Relaxed structures from a DFT study of an adlayer of atomic H on Rh(211)

They can include metastable forms and reference structures, such as a clean host or a free molecule. Learned potentials proposed many of the starting structures, and made any amorphous part.

A slab (H12Rh72), relaxed in rev-vdW-DF2 with the first 36 atoms held:
84
Lattice="10.4379 0 0 -2.0876 10.227 0 0 0 22.5" pbc="T T F"
Rh 9.394 0.852 6
Rh 7.307 2.557 6
Rh 5.219 4.261 6
Rh 3.131 5.966 6
Rh 1.044 7.67 6
Rh -1.044 9.375 6
Rh 3.479 0 6.778
Rh 1.392 1.704 6.778
Rh -0.696 3.409 6.778
Rh 7.654 5.114 6.778
Rh 5.567 6.818 6.778
Rh 3.479 8.522 6.778
Rh 5.915 0.852 7.556
Rh 3.827 2.557 7.556
Rh 1.74 4.261 7.556
Rh -0.348 5.966 7.556
Rh 8.002 7.67 7.556
Rh 5.915 9.375 7.556
Rh 0 0 8.334
Rh 8.35 1.704 8.334
Rh 6.263 3.409 8.334
Rh 4.175 5.114 8.334
Rh 2.088 6.818 8.334
Rh 0 8.522 8.334
Rh 2.436 0.852 9.112
Rh 0.348 2.557 9.112
Rh 8.698 4.261 9.112
Rh 6.611 5.966 9.112
Rh 4.523 7.67 9.112
Rh 2.436 9.375 9.112
Rh 6.959 0 9.89
Rh 4.871 1.704 9.89
Rh 2.783 3.409 9.89
Rh 0.696 5.114 9.89
Rh -1.392 6.818 9.89
Rh 6.959 8.522 9.89
Rh 9.377 0.839 10.649
Rh 7.297 2.544 10.65
Rh 1.035 7.659 10.647
Rh 5.208 4.25 10.651
Rh 3.121 5.95 10.651
Rh -1.054 9.359 10.651
Rh 1.375 1.683 11.413
Rh 9.729 3.39 11.4
Rh 7.636 5.095 11.418
Rh 5.552 6.803 11.408
Rh 3.466 8.501 11.421
Rh 1.371 10.205 11.417
Rh 5.916 0.855 12.187
Rh 3.83 2.557 12.188
Rh 1.741 4.26 12.186
Rh -0.345 5.97 12.183
Rh 8 7.672 12.202
Rh 5.918 9.373 12.203
Rh 0.001 0.019 13.014
Rh 8.355 1.702 13.022
Rh 6.249 3.384 13.04
Rh 4.164 5.113 13.014
Rh 2.084 6.804 13.004
Rh -0.014 8.495 13.049
Rh 0.311 2.556 13.722
Rh 8.714 4.24 13.73
Rh 6.593 5.936 13.742
Rh 4.487 7.622 13.74
Rh 2.415 9.363 13.75
Rh 2.431 0.84 13.756
H 6.99 4.253 14.45
Rh 6.941 0.017 14.476
Rh 4.861 1.7 14.471
Rh 2.784 3.42 14.469
Rh 0.677 5.097 14.461
Rh 9.045 6.775 14.471
Rh 6.976 8.525 14.537
H 0.693 9.374 14.471
H 8.061 9.856 14.7
H 1.627 2.019 14.924
H 5.838 7.14 14.944
H 3.704 8.803 14.918
H 6.245 1.282 15.478
H 4.175 2.98 15.461
H 2.061 4.678 15.469
H -0.069 6.292 15.521
H 8.221 7.873 15.58
H 6.125 9.672 15.553

A slab (H14Rh72), relaxed in rev-vdW-DF2 with the first 36 atoms held:
86
Lattice="10.4379 0 0 -2.0876 10.227 0 0 0 22.5" pbc="T T F"
Rh 9.394 0.852 6
Rh 7.307 2.557 6
Rh 5.219 4.261 6
Rh 3.131 5.966 6
Rh 1.044 7.67 6
Rh -1.044 9.375 6
Rh 3.479 0 6.778
Rh 1.392 1.704 6.778
Rh -0.696 3.409 6.778
Rh 7.654 5.114 6.778
Rh 5.567 6.818 6.778
Rh 3.479 8.523 6.778
Rh 5.915 0.852 7.556
Rh 3.827 2.557 7.556
Rh 1.74 4.261 7.556
Rh -0.348 5.966 7.556
Rh 8.002 7.67 7.556
Rh 5.915 9.375 7.556
Rh 0 0 8.334
Rh 8.35 1.704 8.334
Rh 6.263 3.409 8.334
Rh 4.175 5.114 8.334
Rh 2.088 6.818 8.334
Rh 0 8.523 8.334
Rh 2.436 0.852 9.112
Rh 0.348 2.557 9.112
Rh 8.698 4.261 9.112
Rh 6.611 5.966 9.112
Rh 4.523 7.67 9.112
Rh 2.436 9.375 9.112
Rh 6.959 0 9.89
Rh 4.871 1.704 9.89
Rh 2.783 3.409 9.89
Rh 0.696 5.114 9.89
Rh -1.392 6.818 9.89
Rh 6.959 8.523 9.89
Rh 9.387 0.843 10.641
Rh 7.296 2.54 10.645
Rh 5.205 4.248 10.645
Rh 3.124 5.957 10.641
Rh 1.034 7.654 10.645
Rh -1.058 9.361 10.645
Rh 1.378 1.684 11.419
Rh 9.725 3.391 11.419
Rh 7.638 5.093 11.409
Rh 5.553 6.797 11.418
Rh 3.462 8.505 11.419
Rh 1.375 10.207 11.409
Rh 5.913 0.855 12.198
Rh 3.83 2.556 12.198
Rh 1.746 4.269 12.181
Rh -0.349 5.969 12.198
Rh 8.006 7.669 12.198
Rh 5.921 9.382 12.181
Rh 8.332 1.681 13.032
Rh 6.271 3.42 13.004
Rh 4.156 5.091 13.032
Rh 2.069 6.795 13.032
Rh 0.009 8.533 13.004
Rh 8.331 10.204 13.032
Rh 2.423 0.838 13.747
Rh 8.687 4.246 13.747
Rh 6.598 5.951 13.747
Rh 2.424 9.36 13.747
Rh 0.347 2.555 13.776
Rh 4.522 7.669 13.776
H 0.7 0.875 14.454
Rh 4.881 1.716 14.536
H 9.067 2.566 14.454
Rh 2.753 3.402 14.471
Rh 0.695 5.082 14.471
H 4.875 5.989 14.454
Rh -1.382 6.83 14.536
H 2.805 7.68 14.454
Rh 6.928 8.516 14.471
Rh 4.871 10.196 14.471
H 5.969 3.05 14.69
H -0.293 8.163 14.69
H 3.763 0.347 14.969
H 7.938 5.461 14.969
H 2.015 4.599 15.531
H 6.19 9.712 15.531
H 6.123 1.064 15.579
H 3.992 2.803 15.579
H -0.14 6.177 15.579
H 8.168 7.916 15.579

A slab (H14Rh72), relaxed in rev-vdW-DF2 with the first 36 atoms held:
86
Lattice="10.4379 0 0 -2.0876 10.227 0 0 0 22.5" pbc="T T F"
Rh 9.394 0.852 6
Rh 7.307 2.557 6
Rh 5.219 4.261 6
Rh 3.131 5.966 6
Rh 1.044 7.67 6
Rh -1.044 9.375 6
Rh 3.479 0 6.778
Rh 1.392 1.704 6.778
Rh -0.696 3.409 6.778
Rh 7.654 5.114 6.778
Rh 5.567 6.818 6.778
Rh 3.479 8.523 6.778
Rh 5.915 0.852 7.556
Rh 3.827 2.557 7.556
Rh 1.74 4.261 7.556
Rh -0.348 5.966 7.556
Rh 8.002 7.67 7.556
Rh 5.915 9.375 7.556
Rh 0 0 8.334
Rh 8.35 1.704 8.334
Rh 6.263 3.409 8.334
Rh 4.175 5.114 8.334
Rh 2.088 6.818 8.334
Rh 0 8.523 8.334
Rh 2.436 0.852 9.112
Rh 0.348 2.557 9.112
Rh 8.698 4.261 9.112
Rh 6.611 5.966 9.112
Rh 4.523 7.67 9.112
Rh 2.436 9.375 9.112
Rh 6.959 0 9.89
Rh 4.871 1.704 9.89
Rh 2.783 3.409 9.89
Rh 0.696 5.114 9.89
Rh -1.392 6.818 9.89
Rh 6.959 8.523 9.89
Rh 9.388 0.844 10.645
Rh 7.298 2.543 10.647
Rh 1.033 7.659 10.647
Rh -1.051 9.367 10.645
Rh 5.212 4.25 10.652
Rh 3.122 5.957 10.652
Rh 1.379 1.688 11.413
Rh 9.725 3.396 11.41
Rh 7.636 5.097 11.421
Rh 5.548 6.794 11.432
Rh 3.467 8.502 11.421
Rh 1.382 10.207 11.41
Rh 5.915 0.854 12.191
Rh 3.822 2.553 12.192
Rh 1.737 4.255 12.192
Rh -0.346 5.966 12.191
Rh 8.005 7.673 12.189
Rh 5.917 9.377 12.189
Rh 8.344 1.705 13.006
Rh 6.276 3.372 13.032
Rh 2.049 6.824 13.032
Rh 0.002 8.516 13.006
Rh 8.332 10.205 13.03
Rh 4.15 5.083 13.051
Rh 2.407 0.827 13.746
Rh 0.329 2.524 13.746
Rh 8.683 4.215 13.749
Rh 2.394 9.35 13.749
Rh 6.62 5.952 13.787
Rh 4.508 7.676 13.787
H 5.505 4.557 14.2
H 3.364 6.306 14.2
Rh 6.975 0.038 14.475
H 0.682 0.835 14.464
Rh 4.854 1.705 14.483
Rh 2.753 3.371 14.477
Rh 0.7 5.097 14.483
Rh -1.358 6.842 14.475
Rh 6.976 8.544 14.481
H 3.697 0.284 14.94
H -0.461 3.679 14.94
H 7.916 5.407 14.931
H 5.813 7.12 14.941
H 3.715 8.837 14.931
H 6.306 1.359 15.426
H 0.07 6.45 15.426
H 8.429 8.179 15.414
H 6.328 9.895 15.414
H 4.088 2.904 15.519
H 2.028 4.586 15.519

A slab (H14Rh72), relaxed in rev-vdW-DF2 with the first 36 atoms held:
86
Lattice="10.4379 0 0 -2.0876 10.227 0 0 0 22.5" pbc="T T F"
Rh 9.394 0.852 6
Rh 7.307 2.557 6
Rh 5.219 4.261 6
Rh 3.131 5.966 6
Rh 1.044 7.67 6
Rh -1.044 9.375 6
Rh 3.479 0 6.778
Rh 1.392 1.704 6.778
Rh -0.696 3.409 6.778
Rh 7.654 5.114 6.778
Rh 5.567 6.818 6.778
Rh 3.479 8.522 6.778
Rh 5.915 0.852 7.556
Rh 3.827 2.557 7.556
Rh 1.74 4.261 7.556
Rh -0.348 5.966 7.556
Rh 8.002 7.67 7.556
Rh 5.915 9.375 7.556
Rh 0 0 8.334
Rh 8.35 1.704 8.334
Rh 6.263 3.409 8.334
Rh 4.175 5.114 8.334
Rh 2.088 6.818 8.334
Rh 0 8.522 8.334
Rh 2.436 0.852 9.112
Rh 0.348 2.557 9.112
Rh 8.698 4.261 9.112
Rh 6.611 5.966 9.112
Rh 4.523 7.67 9.112
Rh 2.436 9.375 9.112
Rh 6.959 0 9.89
Rh 4.871 1.704 9.89
Rh 2.783 3.409 9.89
Rh 0.696 5.114 9.89
Rh -1.392 6.818 9.89
Rh 6.959 8.522 9.89
Rh 9.387 0.843 10.649
Rh 7.298 2.545 10.646
Rh 5.209 4.251 10.646
Rh 3.124 5.957 10.649
Rh 1.036 7.659 10.646
Rh -1.053 9.364 10.646
Rh 1.375 1.69 11.418
Rh 9.731 3.389 11.418
Rh 7.636 5.091 11.414
Rh 5.55 6.803 11.418
Rh 3.469 8.503 11.418
Rh 1.373 10.204 11.414
Rh 5.918 0.855 12.188
Rh 3.829 2.561 12.188
Rh 1.736 4.256 12.192
Rh -0.344 5.968 12.188
Rh 8.004 7.674 12.188
Rh 5.911 9.37 12.192
Rh 8.321 1.698 13.02
Rh 6.252 3.396 13.04
Rh 4.175 5.083 13.02
Rh 2.058 6.811 13.02
Rh -0.011 8.509 13.04
Rh 8.35 10.197 13.02
Rh 2.439 0.832 13.754
Rh 0.325 2.529 13.782
Rh 8.678 4.261 13.754
Rh 6.614 5.946 13.754
Rh 4.5 7.642 13.783
Rh 2.415 9.374 13.754
H 9.639 1.152 14.197
H 3.376 6.265 14.197
Rh 6.946 0.007 14.482
Rh 4.871 1.705 14.471
Rh 2.793 3.398 14.482
H 6.958 4.26 14.474
Rh 0.683 5.121 14.482
Rh -1.391 6.818 14.471
Rh 6.969 8.511 14.482
H 0.695 9.373 14.474
H 1.641 1.995 14.95
H -0.461 3.711 14.95
H 5.816 7.108 14.95
H 3.714 8.825 14.95
H 6.267 1.299 15.466
H 4.194 2.991 15.466
H 2.042 4.632 15.493
H 0.004 6.412 15.466
H 8.37 8.104 15.466
H 6.218 9.746 15.493

A slab (H14Rh72), relaxed in rev-vdW-DF2 with the first 36 atoms held:
86
Lattice="10.4379 0 0 -2.0876 10.227 0 0 0 22.5" pbc="T T F"
Rh 9.394 0.852 6
Rh 7.307 2.557 6
Rh 5.219 4.261 6
Rh 3.131 5.966 6
Rh 1.044 7.67 6
Rh -1.044 9.375 6
Rh 3.479 0 6.778
Rh 1.392 1.704 6.778
Rh -0.696 3.409 6.778
Rh 7.654 5.114 6.778
Rh 5.567 6.818 6.778
Rh 3.479 8.522 6.778
Rh 5.915 0.852 7.556
Rh 3.827 2.557 7.556
Rh 1.74 4.261 7.556
Rh -0.348 5.966 7.556
Rh 8.002 7.67 7.556
Rh 5.915 9.375 7.556
Rh 0 0 8.334
Rh 8.35 1.704 8.334
Rh 6.263 3.409 8.334
Rh 4.175 5.114 8.334
Rh 2.088 6.818 8.334
Rh 0 8.522 8.334
Rh 2.436 0.852 9.112
Rh 0.348 2.557 9.112
Rh 8.698 4.261 9.112
Rh 6.611 5.966 9.112
Rh 4.523 7.67 9.112
Rh 2.436 9.375 9.112
Rh 6.959 0 9.89
Rh 4.871 1.704 9.89
Rh 2.783 3.409 9.89
Rh 0.696 5.114 9.89
Rh -1.392 6.818 9.89
Rh 6.959 8.522 9.89
Rh 9.384 0.836 10.645
Rh 7.292 2.543 10.645
Rh 5.212 4.252 10.641
Rh 3.121 5.949 10.645
Rh 1.03 7.657 10.645
Rh -1.051 9.366 10.642
Rh 1.374 1.686 11.418
Rh 9.726 3.389 11.408
Rh 7.64 5.093 11.418
Rh 5.549 6.8 11.418
Rh 3.463 8.502 11.408
Rh 1.378 10.206 11.418
Rh 5.918 0.851 12.198
Rh 3.833 2.564 12.181
Rh 1.738 4.264 12.198
Rh -0.345 5.965 12.198
Rh 8.008 7.677 12.182
Rh 5.913 9.378 12.198
Rh 8.359 1.716 13.003
Rh 6.244 3.386 13.032
Rh 4.156 5.09 13.032
Rh 2.097 6.829 13.004
Rh -0.019 8.499 13.032
Rh 8.332 10.204 13.032
Rh 0.336 2.541 13.746
Rh 8.686 4.246 13.746
Rh 4.511 7.655 13.746
Rh 2.423 9.36 13.746
Rh 2.434 0.851 13.775
Rh 6.609 5.964 13.776
Rh 6.968 0.011 14.536
H 0.714 0.86 14.454
Rh 4.841 1.698 14.471
Rh 2.783 3.379 14.471
H 6.963 4.281 14.454
Rh 0.705 5.125 14.536
H 4.889 5.973 14.454
Rh 9.017 6.811 14.471
Rh 6.958 8.492 14.471
H 0.699 9.394 14.454
H 8.058 1.345 14.689
H 1.795 6.459 14.689
H -0.412 3.756 14.97
H 3.763 8.87 14.97
H 4.102 2.893 15.531
H 8.278 8.008 15.531
H 6.08 1.099 15.58
H 1.948 4.472 15.58
H -0.183 6.212 15.58
H 6.123 9.585 15.58

A slab (H14Rh72), relaxed in rev-vdW-DF2 with the first 36 atoms held:
86
Lattice="10.4379 0 0 -2.0876 10.227 0 0 0 22.5" pbc="T T F"
Rh 9.394 0.852 6
Rh 7.307 2.557 6
Rh 5.219 4.261 6
Rh 3.131 5.966 6
Rh 1.044 7.67 6
Rh -1.044 9.375 6
Rh 3.479 0 6.778
Rh 1.392 1.704 6.778
Rh -0.696 3.409 6.778
Rh 7.654 5.114 6.778
Rh 5.567 6.818 6.778
Rh 3.479 8.522 6.778
Rh 5.915 0.852 7.556
Rh 3.827 2.557 7.556
Rh 1.74 4.261 7.556
Rh -0.348 5.966 7.556
Rh 8.002 7.67 7.556
Rh 5.915 9.375 7.556
Rh 0 0 8.334
Rh 8.35 1.704 8.334
Rh 6.263 3.409 8.334
Rh 4.175 5.114 8.334
Rh 2.088 6.818 8.334
Rh 0 8.522 8.334
Rh 2.436 0.852 9.112
Rh 0.348 2.557 9.112
Rh 8.698 4.261 9.112
Rh 6.611 5.966 9.112
Rh 4.523 7.67 9.112
Rh 2.436 9.375 9.112
Rh 6.959 0 9.89
Rh 4.871 1.704 9.89
Rh 2.783 3.409 9.89
Rh 0.696 5.114 9.89
Rh -1.392 6.818 9.89
Rh 6.959 8.522 9.89
Rh 9.386 0.84 10.643
Rh 7.3 2.549 10.643
Rh 5.209 4.251 10.643
Rh 3.123 5.954 10.643
Rh 1.038 7.663 10.643
Rh -1.054 9.364 10.643
Rh 1.378 1.688 11.408
Rh 9.729 3.39 11.419
Rh 7.64 5.097 11.418
Rh 5.553 6.801 11.408
Rh 3.467 8.505 11.419
Rh 1.376 10.21 11.419
Rh 5.917 0.854 12.183
Rh 3.834 2.556 12.19
Rh 1.739 4.267 12.19
Rh -0.346 5.967 12.183
Rh 8.008 7.67 12.19
Rh 5.913 9.381 12.191
Rh 8.345 1.679 13.018
Rh 6.238 3.399 13.017
Rh 4.165 5.102 12.998
Rh 2.083 6.792 13.018
Rh -0.025 8.512 13.018
Rh 8.341 10.215 12.999
Rh 2.404 0.837 13.744
Rh 0.341 2.523 13.743
Rh 6.58 5.952 13.743
Rh 4.516 7.637 13.743
Rh 8.677 4.236 13.804
Rh 2.414 9.349 13.804
Rh 6.967 0.006 14.495
Rh 4.875 1.714 14.494
H 9.055 2.56 14.454
Rh 2.789 3.417 14.465
H 6.96 4.271 14.454
Rh 0.705 5.12 14.494
Rh -1.387 6.829 14.494
H 2.794 7.673 14.453
Rh 6.965 8.53 14.466
H 0.696 9.385 14.454
H 1.639 2.006 14.952
H 5.814 7.122 14.952
H 6.49 1.557 15.197
H 9.39 5.107 15.181
H 0.228 6.67 15.197
H 3.125 10.22 15.181
H 4.205 3.045 15.438
H 2.143 4.729 15.438
H 8.38 8.159 15.438
H 6.318 9.842 15.438

A slab (H16Rh72), relaxed in rev-vdW-DF2 with the first 36 atoms held:
88
Lattice="10.4379 0 0 -2.0876 10.227 0 0 0 22.5" pbc="T T F"
Rh 9.394 0.852 6
Rh 7.307 2.557 6
Rh 5.219 4.261 6
Rh 3.131 5.966 6
Rh 1.044 7.67 6
Rh -1.044 9.375 6
Rh 3.479 0 6.778
Rh 1.392 1.704 6.778
Rh -0.696 3.409 6.778
Rh 7.654 5.114 6.778
Rh 5.567 6.818 6.778
Rh 3.479 8.523 6.778
Rh 5.915 0.852 7.556
Rh 3.827 2.557 7.556
Rh 1.74 4.261 7.556
Rh -0.348 5.966 7.556
Rh 8.002 7.67 7.556
Rh 5.915 9.375 7.556
Rh 0 0 8.334
Rh 8.35 1.704 8.334
Rh 6.263 3.409 8.334
Rh 4.175 5.114 8.334
Rh 2.088 6.818 8.334
Rh 0 8.523 8.334
Rh 2.436 0.852 9.112
Rh 0.348 2.557 9.112
Rh 8.698 4.261 9.112
Rh 6.611 5.966 9.112
Rh 4.523 7.67 9.112
Rh 2.436 9.375 9.112
Rh 6.959 0 9.89
Rh 4.871 1.704 9.89
Rh 2.783 3.409 9.89
Rh 0.696 5.114 9.89
Rh -1.392 6.818 9.89
Rh 6.959 8.523 9.89
Rh 9.388 0.845 10.638
Rh 5.213 4.253 10.647
Rh 1.038 7.663 10.638
Rh -1.05 9.368 10.646
Rh 7.297 2.545 10.651
Rh 3.122 5.954 10.651
Rh 1.378 1.688 11.418
Rh 9.725 3.394 11.417
Rh 7.639 5.097 11.424
Rh 5.553 6.799 11.424
Rh 3.469 8.502 11.417
Rh 1.378 10.21 11.418
Rh 5.908 0.848 12.195
Rh 3.826 2.555 12.196
Rh 1.737 4.254 12.195
Rh -0.343 5.97 12.189
Rh 7.999 7.666 12.189
Rh 5.918 9.38 12.189
Rh 10.407 0 13.018
Rh 8.365 1.675 13.023
Rh 6.246 3.38 13.042
Rh 4.15 5.092 13.042
Rh 2.056 6.826 13.023
Rh 0.006 8.492 13.018
Rh 2.412 0.824 13.776
Rh 0.321 2.522 13.75
Rh 8.702 4.245 13.784
Rh 6.607 5.962 13.789
Rh 4.507 7.671 13.784
Rh 2.407 9.341 13.75
H 7.586 2.852 14.196
H 5.474 4.573 14.203
H 3.364 6.299 14.196
H -0.795 9.679 14.189
Rh 6.968 0.017 14.485
Rh 4.862 1.69 14.494
Rh 2.771 3.398 14.494
Rh 0.711 5.126 14.485
Rh -1.373 6.835 14.482
Rh 6.972 8.544 14.482
H 3.707 0.276 14.942
H 1.617 1.983 14.942
H -0.452 3.699 14.942
H 7.909 5.414 14.949
H 5.811 7.127 14.949
H 3.714 8.82 14.942
H 0.072 6.47 15.426
H 6.325 9.887 15.426
H 6.247 1.272 15.491
H 4.134 2.933 15.506
H 2.084 4.671 15.492
H 8.365 8.115 15.47

A slab (H16Rh72), relaxed in rev-vdW-DF2 with the first 36 atoms held:
88
Lattice="10.4379 0 0 -2.0876 10.227 0 0 0 22.5" pbc="T T F"
Rh 9.394 0.852 6
Rh 7.307 2.557 6
Rh 5.219 4.261 6
Rh 3.131 5.966 6
Rh 1.044 7.67 6
Rh -1.044 9.375 6
Rh 3.479 0 6.778
Rh 1.392 1.704 6.778
Rh -0.696 3.409 6.778
Rh 7.654 5.114 6.778
Rh 5.567 6.818 6.778
Rh 3.479 8.523 6.778
Rh 5.915 0.852 7.556
Rh 3.827 2.557 7.556
Rh 1.74 4.261 7.556
Rh -0.348 5.966 7.556
Rh 8.002 7.67 7.556
Rh 5.915 9.375 7.556
Rh 0 0 8.334
Rh 8.35 1.704 8.334
Rh 6.263 3.409 8.334
Rh 4.175 5.114 8.334
Rh 2.088 6.818 8.334
Rh 0 8.523 8.334
Rh 2.436 0.852 9.112
Rh 0.348 2.557 9.112
Rh 8.698 4.261 9.112
Rh 6.611 5.966 9.112
Rh 4.523 7.67 9.112
Rh 2.436 9.375 9.112
Rh 6.959 0 9.89
Rh 4.871 1.704 9.89
Rh 2.783 3.409 9.89
Rh 0.696 5.114 9.89
Rh -1.392 6.818 9.89
Rh 6.959 8.523 9.89
Rh 9.379 0.84 10.643
Rh 7.3 2.548 10.647
Rh 3.12 5.952 10.645
Rh 1.037 7.662 10.646
Rh -1.05 9.362 10.638
Rh 5.208 4.248 10.653
Rh 1.374 1.685 11.413
Rh 9.724 3.392 11.417
Rh 7.639 5.098 11.428
Rh 5.555 6.799 11.415
Rh 3.468 8.504 11.42
Rh 1.378 10.206 11.418
Rh 5.91 0.849 12.194
Rh 3.823 2.548 12.196
Rh 1.742 4.262 12.193
Rh -0.351 5.96 12.19
Rh 8.004 7.675 12.201
Rh 5.916 9.374 12.203
Rh 0.014 0.018 12.999
Rh 8.36 1.669 13.026
Rh 6.24 3.375 13.041
Rh 4.146 5.125 13.03
Rh 2.09 6.788 13.022
Rh -0.036 8.516 13.021
Rh 2.404 0.825 13.748
Rh 0.336 2.528 13.748
Rh 4.499 7.643 13.746
Rh 8.696 4.233 13.783
Rh 6.594 5.965 13.777
Rh 2.409 9.346 13.777
H 7.583 2.84 14.202
H 5.453 4.59 14.195
H 1.279 7.979 14.194
Rh 6.947 0.006 14.488
Rh 4.855 1.692 14.494
Rh 2.791 3.419 14.486
Rh 0.712 5.118 14.485
Rh -1.375 6.813 14.486
Rh 6.991 8.567 14.545
H 8.071 9.894 14.696
H 3.697 0.277 14.939
H 1.625 1.99 14.927
H -0.45 3.69 14.939
H 7.898 5.41 14.938
H 5.841 7.166 14.946
H 3.711 8.805 14.932
H 2.148 4.753 15.437
H 6.217 1.238 15.511
H 4.157 2.957 15.496
H -0.002 6.372 15.494
H 8.295 7.981 15.557
H 6.162 9.731 15.558

A slab (H16Rh72), relaxed in rev-vdW-DF2 with the first 36 atoms held:
88
Lattice="10.4379 0 0 -2.0876 10.227 0 0 0 22.5" pbc="T T F"
Rh 9.394 0.852 6
Rh 7.307 2.557 6
Rh 5.219 4.261 6
Rh 3.131 5.966 6
Rh 1.044 7.67 6
Rh -1.044 9.375 6
Rh 3.479 0 6.778
Rh 1.392 1.704 6.778
Rh -0.696 3.409 6.778
Rh 7.654 5.114 6.778
Rh 5.567 6.818 6.778
Rh 3.479 8.522 6.778
Rh 5.915 0.852 7.556
Rh 3.827 2.557 7.556
Rh 1.74 4.261 7.556
Rh -0.348 5.966 7.556
Rh 8.002 7.67 7.556
Rh 5.915 9.375 7.556
Rh 0 0 8.334
Rh 8.35 1.704 8.334
Rh 6.263 3.409 8.334
Rh 4.175 5.114 8.334
Rh 2.088 6.818 8.334
Rh 0 8.522 8.334
Rh 2.436 0.852 9.112
Rh 0.348 2.557 9.112
Rh 8.698 4.261 9.112
Rh 6.611 5.966 9.112
Rh 4.523 7.67 9.112
Rh 2.436 9.375 9.112
Rh 6.959 0 9.89
Rh 4.871 1.704 9.89
Rh 2.783 3.409 9.89
Rh 0.696 5.114 9.89
Rh -1.392 6.818 9.89
Rh 6.959 8.522 9.89
Rh 9.387 0.845 10.645
Rh 7.3 2.55 10.64
Rh 5.214 4.253 10.64
Rh 3.126 5.957 10.645
Rh 1.037 7.659 10.648
Rh -1.053 9.366 10.648
Rh 1.38 1.685 11.425
Rh 9.735 3.389 11.415
Rh 7.642 5.098 11.41
Rh 5.548 6.806 11.415
Rh 3.463 8.507 11.425
Rh 1.372 10.203 11.429
Rh 5.92 0.857 12.188
Rh 3.831 2.563 12.188
Rh 1.737 4.26 12.192
Rh -0.349 5.963 12.192
Rh 8 7.668 12.192
Rh 5.914 9.372 12.192
Rh 8.321 1.705 13.01
Rh 6.252 3.396 13.026
Rh 4.182 5.085 13.01
Rh 2.073 6.79 13.042
Rh -0.018 8.5 13.048
Rh 8.326 10.207 13.042
Rh 2.436 0.858 13.792
Rh 0.32 2.55 13.785
Rh 8.667 4.251 13.751
Rh 6.607 5.933 13.751
Rh 4.522 7.642 13.785
Rh 2.441 9.376 13.792
H 9.613 1.182 14.199
H 3.411 6.246 14.199
H 1.314 7.981 14.204
H -0.793 9.701 14.204
Rh 6.979 0.015 14.484
Rh 4.898 1.737 14.481
Rh 2.794 3.432 14.484
H 6.949 4.248 14.472
Rh 0.668 5.112 14.492
Rh 9.021 6.787 14.479
Rh 6.963 8.495 14.492
H 3.731 0.308 14.955
H 1.64 2.019 14.953
H -0.474 3.709 14.961
H 5.817 7.096 14.961
H 3.738 8.829 14.954
H 6.349 1.368 15.417
H 4.246 3.085 15.417
H 2.052 4.671 15.492
H -0.078 6.329 15.523
H 8.304 8.007 15.523
H 6.254 9.763 15.492

A slab (H16Rh72), relaxed in rev-vdW-DF2 with the first 36 atoms held:
88
Lattice="10.4379 0 0 -2.0876 10.227 0 0 0 22.5" pbc="T T F"
Rh 9.394 0.852 6
Rh 7.307 2.557 6
Rh 5.219 4.261 6
Rh 3.131 5.966 6
Rh 1.044 7.67 6
Rh -1.044 9.375 6
Rh 3.479 0 6.778
Rh 1.392 1.704 6.778
Rh -0.696 3.409 6.778
Rh 7.654 5.114 6.778
Rh 5.567 6.818 6.778
Rh 3.479 8.522 6.778
Rh 5.915 0.852 7.556
Rh 3.827 2.557 7.556
Rh 1.74 4.261 7.556
Rh -0.348 5.966 7.556
Rh 8.002 7.67 7.556
Rh 5.915 9.375 7.556
Rh 0 0 8.334
Rh 8.35 1.704 8.334
Rh 6.263 3.409 8.334
Rh 4.175 5.114 8.334
Rh 2.088 6.818 8.334
Rh 0 8.522 8.334
Rh 2.436 0.852 9.112
Rh 0.348 2.557 9.112
Rh 8.698 4.261 9.112
Rh 6.611 5.966 9.112
Rh 4.523 7.67 9.112
Rh 2.436 9.375 9.112
Rh 6.959 0 9.89
Rh 4.871 1.704 9.89
Rh 2.783 3.409 9.89
Rh 0.696 5.114 9.89
Rh -1.392 6.818 9.89
Rh 6.959 8.522 9.89
Rh 5.213 4.254 10.646
Rh 3.125 5.96 10.639
Rh 1.039 7.663 10.639
Rh -1.049 9.367 10.646
Rh 9.384 0.84 10.652
Rh 7.297 2.545 10.652
Rh 1.374 1.69 11.424
Rh 9.727 3.39 11.424
Rh 7.644 5.093 11.424
Rh 5.558 6.798 11.419
Rh 3.467 8.508 11.411
Rh 1.374 10.214 11.419
Rh 5.912 0.848 12.199
Rh 3.827 2.551 12.192
Rh 1.744 4.264 12.186
Rh -0.346 5.971 12.185
Rh 7.998 7.669 12.193
Rh 5.911 9.371 12.199
Rh 8.334 1.683 13.048
Rh 6.238 3.389 13.041
Rh 4.137 5.119 13.017
Rh 2.088 6.819 13.003
Rh 0.013 8.485 13.017
Rh 8.336 10.199 13.041
Rh 4.477 7.632 13.744
Rh 2.408 9.322 13.744
Rh 2.433 0.829 13.783
Rh 0.353 2.562 13.79
Rh 8.702 4.267 13.79
Rh 6.588 5.959 13.783
H 9.661 1.166 14.204
H 7.561 2.881 14.204
H 5.441 4.596 14.197
H -0.76 9.659 14.196
Rh 4.869 1.689 14.495
Rh 2.803 3.429 14.483
Rh 0.735 5.162 14.472
Rh -1.376 6.841 14.483
Rh 6.944 8.518 14.495
Rh 4.854 10.206 14.496
H 3.718 0.274 14.943
H -0.436 3.727 14.949
H 5.787 7.106 14.943
H 3.69 8.78 14.935
H 1.646 2.009 14.95
H 7.903 5.423 14.95
H 2.2 4.813 15.392
H 0.095 6.521 15.399
H 6.234 1.23 15.507
H 4.17 2.955 15.493
H 8.327 8.089 15.489
H 6.219 9.761 15.509
